Relaxed structures from a DFT study of the reaction Mg (adatom) + In (top layer) → Mg (top layer) + In (adatom) (an adatom's exchange into the top layer) on clean InN(10-10)

They can include metastable forms and reference structures, such as a clean host or a free molecule. Learned potentials proposed many of the starting structures, and made any amorphous part.

A slab (H16In48MgN48), relaxed in r2SCAN+rVV10 with the first 48 atoms held:
113
Lattice="14.1508 0 0 0 11.4112 0 0 0 25" pbc="T T F"
H 0 5.147 6
H 3.538 5.147 6
H 7.075 5.147 6
H 10.613 5.147 6
H 0 10.852 6
H 3.538 10.852 6
H 7.075 10.852 6
H 10.613 10.852 6
H 0 2.487 6.701
H 3.538 2.487 6.701
H 7.075 2.487 6.701
H 10.613 2.487 6.701
H 0 8.193 6.701
H 3.538 8.193 6.701
H 7.075 8.193 6.701
H 10.613 8.193 6.701
In 0 0 7.658
In 3.538 0 7.658
In 7.075 0 7.658
In 10.613 0 7.658
N 0 2.165 7.658
N 3.538 2.165 7.658
N 7.075 2.165 7.658
N 10.613 2.165 7.658
In 0 5.706 7.658
In 3.538 5.706 7.658
In 7.075 5.706 7.658
In 10.613 5.706 7.658
N 0 7.87 7.658
N 3.538 7.87 7.658
N 7.075 7.87 7.658
N 10.613 7.87 7.658
In 1.769 2.853 8.68
In 5.307 2.853 8.68
In 8.844 2.853 8.68
In 12.382 2.853 8.68
N 1.769 5.018 8.68
N 5.307 5.018 8.68
N 8.844 5.018 8.68
N 12.382 5.018 8.68
In 1.769 8.558 8.68
In 5.307 8.558 8.68
In 8.844 8.558 8.68
In 12.382 8.558 8.68
N 1.769 10.723 8.68
N 5.307 10.723 8.68
N 8.844 10.723 8.68
N 12.382 10.723 8.68
N 1.782 2.144 10.718
N 5.289 2.129 10.69
N 8.862 2.129 10.69
N 12.369 2.144 10.718
In 5.271 5.669 10.705
In 8.88 5.669 10.705
N 1.772 7.827 10.707
N 5.3 7.84 10.703
N 8.851 7.84 10.703
N 12.379 7.827 10.707
In 1.77 11.369 10.738
In 5.291 11.366 10.729
In 8.86 11.366 10.729
In 12.381 11.369 10.738
In 1.78 5.645 10.761
In 12.371 5.645 10.761
N 7.075 4.959 11.634
In 0 2.844 11.704
In 3.559 2.85 11.731
In 7.075 2.797 11.672
In 10.592 2.85 11.731
In 0 8.547 11.698
In 3.534 8.545 11.712
In 10.617 8.545 11.712
In 7.075 8.588 11.659
N 7.075 10.724 11.74
N 0 5 11.792
N 3.566 5.009 11.841
N 10.585 5.009 11.841
N 0 10.704 11.767
N 3.535 10.702 11.778
N 10.616 10.702 11.778
In 7.075 5.703 13.591
N 7.075 2.124 13.718
N 7.076 7.838 13.737
N 0 2.123 13.797
N 3.575 2.151 13.824
N 10.576 2.151 13.824
N 0 7.821 13.791
N 3.554 7.801 13.807
N 10.597 7.801 13.807
In 7.075 11.386 13.845
In 0 5.667 13.91
In 0 11.372 13.883
In 3.538 11.391 13.885
In 10.613 11.391 13.885
In 3.603 5.649 13.971
In 10.547 5.649 13.971
In 1.776 8.705 14.547
In 5.314 8.729 14.539
In 8.837 8.729 14.539
In 12.375 8.705 14.546
In 1.775 2.998 14.563
In 12.376 2.998 14.563
In 5.357 2.868 14.743
In 8.794 2.868 14.741
N 1.773 10.728 14.822
N 5.317 10.749 14.821
N 8.834 10.749 14.821
N 12.378 10.728 14.822
N 1.794 5.023 14.851
N 5.477 5.023 14.941
N 8.674 5.023 14.94
N 12.357 5.023 14.851
Mg 7.075 4.853 16.2

A slab (H16In48MgN48), relaxed in r2SCAN+rVV10 with the first 48 atoms held:
113
Lattice="14.1508 0 0 0 11.4112 0 0 0 25" pbc="T T F"
H 0 5.147 6
H 3.538 5.147 6
H 7.075 5.147 6
H 10.613 5.147 6
H 0 10.852 6
H 3.538 10.852 6
H 7.075 10.852 6
H 10.613 10.852 6
H 0 2.487 6.701
H 3.538 2.487 6.701
H 7.075 2.487 6.701
H 10.613 2.487 6.701
H 0 8.193 6.701
H 3.538 8.193 6.701
H 7.075 8.193 6.701
H 10.613 8.193 6.701
In 0 0 7.658
In 3.538 0 7.658
In 7.075 0 7.658
In 10.613 0 7.658
N 0 2.165 7.658
N 3.538 2.165 7.658
N 7.075 2.165 7.658
N 10.613 2.165 7.658
In 0 5.706 7.658
In 3.538 5.706 7.658
In 7.075 5.706 7.658
In 10.613 5.706 7.658
N 0 7.87 7.658
N 3.538 7.87 7.658
N 7.075 7.87 7.658
N 10.613 7.87 7.658
In 1.769 2.853 8.68
In 5.307 2.853 8.68
In 8.844 2.853 8.68
In 12.382 2.853 8.68
N 1.769 5.018 8.68
N 5.307 5.018 8.68
N 8.844 5.018 8.68
N 12.382 5.018 8.68
In 1.769 8.558 8.68
In 5.307 8.558 8.68
In 8.844 8.558 8.68
In 12.382 8.558 8.68
N 1.769 10.723 8.68
N 5.307 10.723 8.68
N 8.844 10.723 8.68
N 12.382 10.723 8.68
N 1.77 2.134 10.701
N 5.307 2.126 10.693
N 8.843 2.134 10.701
N 12.382 2.134 10.706
In 1.765 5.656 10.733
In 5.307 5.664 10.718
In 8.848 5.656 10.734
In 12.382 5.652 10.744
N 1.774 7.836 10.707
N 5.307 7.84 10.704
N 8.839 7.836 10.707
N 12.382 7.833 10.704
In 1.768 11.365 10.736
In 5.307 11.361 10.735
In 8.845 11.365 10.736
In 12.382 11.364 10.738
In 0.004 2.844 11.7
In 3.547 2.82 11.716
In 7.066 2.82 11.716
In 10.609 2.845 11.7
N 3.548 4.986 11.744
N 7.065 4.986 11.744
In 0.001 8.552 11.698
In 3.542 8.562 11.703
In 7.071 8.562 11.703
In 10.612 8.552 11.697
N 0.005 5.001 11.78
N 10.608 5.001 11.78
N 0 10.706 11.768
N 3.537 10.711 11.77
N 7.076 10.711 11.77
N 10.613 10.706 11.768
N 0.005 2.126 13.788
N 10.608 2.126 13.788
N 3.58 2.165 13.789
N 7.033 2.165 13.789
In 3.527 5.636 13.811
In 7.086 5.636 13.812
N 0.006 7.823 13.784
N 3.558 7.802 13.786
N 7.055 7.802 13.786
N 10.607 7.823 13.784
In 3.537 0.018 13.877
In 7.076 0.018 13.877
In 0.01 5.668 13.901
In 10.603 5.668 13.902
In 0.003 11.378 13.885
In 10.61 11.379 13.885
Mg 5.306 2.926 14.509
In 1.8 2.993 14.531
In 8.813 2.993 14.531
In 12.382 3.005 14.546
In 1.785 8.711 14.532
In 8.828 8.712 14.532
In 12.382 8.71 14.54
In 5.307 8.742 14.574
N 5.307 4.925 14.831
N 1.794 5.025 14.843
N 8.819 5.025 14.843
N 12.382 5.026 14.833
N 1.779 10.729 14.813
N 8.834 10.73 14.814
N 12.382 10.73 14.821
N 5.307 10.755 14.807
In 5.306 6.037 16.624
